Relaxed surfaces of TlHf2In5B8O24 (R-3)

Miller indices refer to the conventional cell with roughly a = 4.9 Å, c = 65.0 Å. A slab's termination, or an adsorbate's site, needn't be the most stable one. Unless it was free, the lattice is the bulk crystal's, which may come from another functional.

A (0001) slab (16 B, 4 Hf, 10 In, 48 O and 2 Tl atoms), relaxed in r2SCAN:
80
Lattice="4.8725 0 0 0 8.4395 0 0 0 37.0044" pbc="T T F"
Tl 0.002 8.423 7.898
O 4.066 1.682 9.565
O 1.345 2.629 9.596
B 4.87 2.807 9.587
O 3.804 6.906 9.626
B 2.44 7.036 9.617
O 1.908 8.306 9.564
O 4.311 4.033 9.673
O 1.62 5.966 9.663
Hf 2.435 1.451 10.702
Hf 0.001 5.586 10.711
B 4.866 -0.001 12.097
O 3.483 0.052 12.09
O 0.726 1.176 12.086
O 3.089 2.996 12.104
B 2.443 4.221 12.11
O 1.062 4.264 12.117
O 3.175 5.39 12.117
O 0.643 7.223 12.11
In 0.004 2.808 13.373
In 2.433 7.039 13.36
O 1.748 0.213 14.653
B 2.438 1.406 14.653
O 3.817 1.407 14.653
O 1.748 2.601 14.654
O 4.188 4.428 14.656
O 1.378 5.634 14.656
B 4.871 5.627 14.653
O 4.174 6.817 14.657
In 2.436 4.224 15.936
In 0 8.436 15.937
O 0.689 1.618 17.218
B 0 2.813 17.218
O 3.493 2.814 17.218
O 0.69 4.007 17.22
O 3.126 5.839 17.221
O 1.058 7.033 17.221
B 2.437 7.034 17.22
O 3.126 8.228 17.219
In 2.436 1.407 18.502
In 0 5.626 18.502
B 0 0 19.786
O 1.379 0 19.786
O 4.184 1.195 19.786
O 1.747 3.025 19.785
B 2.436 4.219 19.784
O 3.815 4.219 19.783
O 1.747 5.413 19.783
O 4.183 7.246 19.785
In 0 2.817 21.068
In 2.436 7.029 21.068
O 0.698 4.435 22.347
O 3.495 5.618 22.348
O 0.685 6.825 22.348
O 3.124 0.212 22.35
O 1.055 1.407 22.351
B 2.434 1.407 22.351
O 3.124 2.6 22.351
B 0.002 5.626 22.351
In 4.868 0.005 23.632
In 2.44 4.214 23.644
O 4.147 1.638 24.918
B 0.007 2.814 24.907
O 1.39 2.761 24.915
O 4.229 4.03 24.895
O 1.698 5.863 24.888
B 2.43 7.031 24.895
O 3.81 6.989 24.888
O 1.784 8.257 24.9
Hf 2.438 1.362 26.303
Hf 4.871 5.667 26.293
O 3.252 5.286 27.341
O 0.562 7.219 27.331
B 0.003 0.006 27.418
O 3.528 0.185 27.409
O 0.806 1.131 27.439
O 2.964 2.946 27.44
B 2.432 4.217 27.387
O 1.069 4.347 27.379
Tl 4.87 2.83 29.106

A (0001) slab (8 B, 2 Hf, 5 In, 24 O and 1 Tl atoms), relaxed in r2SCAN with the first 24 atoms held:
40
Lattice="4.8725 0 0 -2.4363 4.2197 0 0 0 34.9044" pbc="T T F"
B 0 0 12.102
O 3.491 0.045 12.102
O 0.729 1.174 12.102
O 3.088 3.001 12.102
In 0 2.813 13.367
O 1.75 0.21 14.655
B 2.436 1.407 14.653
O 3.815 1.41 14.655
O 1.744 2.599 14.655
In 0 0 15.936
O 0.689 1.619 17.219
O -1.379 2.813 17.219
B 0 2.813 17.219
O 0.69 4.007 17.219
In 2.436 1.407 18.502
B 0 0 19.785
O 1.379 0 19.785
O -0.689 1.194 19.785
O 1.747 3.026 19.785
In 0 2.813 21.068
O 3.129 0.214 22.35
O 1.057 1.403 22.35
O 3.123 2.603 22.35
B 2.436 1.407 22.351
Tl 0 0 7.697
O -0.811 1.711 9.621
O 1.36 2.662 9.621
B 0 2.813 9.612
O -0.549 4.066 9.621
Hf 2.436 1.407 10.76
In 0 0 23.696
O -0.745 1.65 24.889
O 1.38 2.75 24.889
B 0 2.813 24.901
O -0.635 4.04 24.889
Hf 2.436 1.407 26.346
B 0 0 27.428
O 3.524 0.138 27.373
O 0.794 1.099 27.373
O 2.991 2.982 27.373
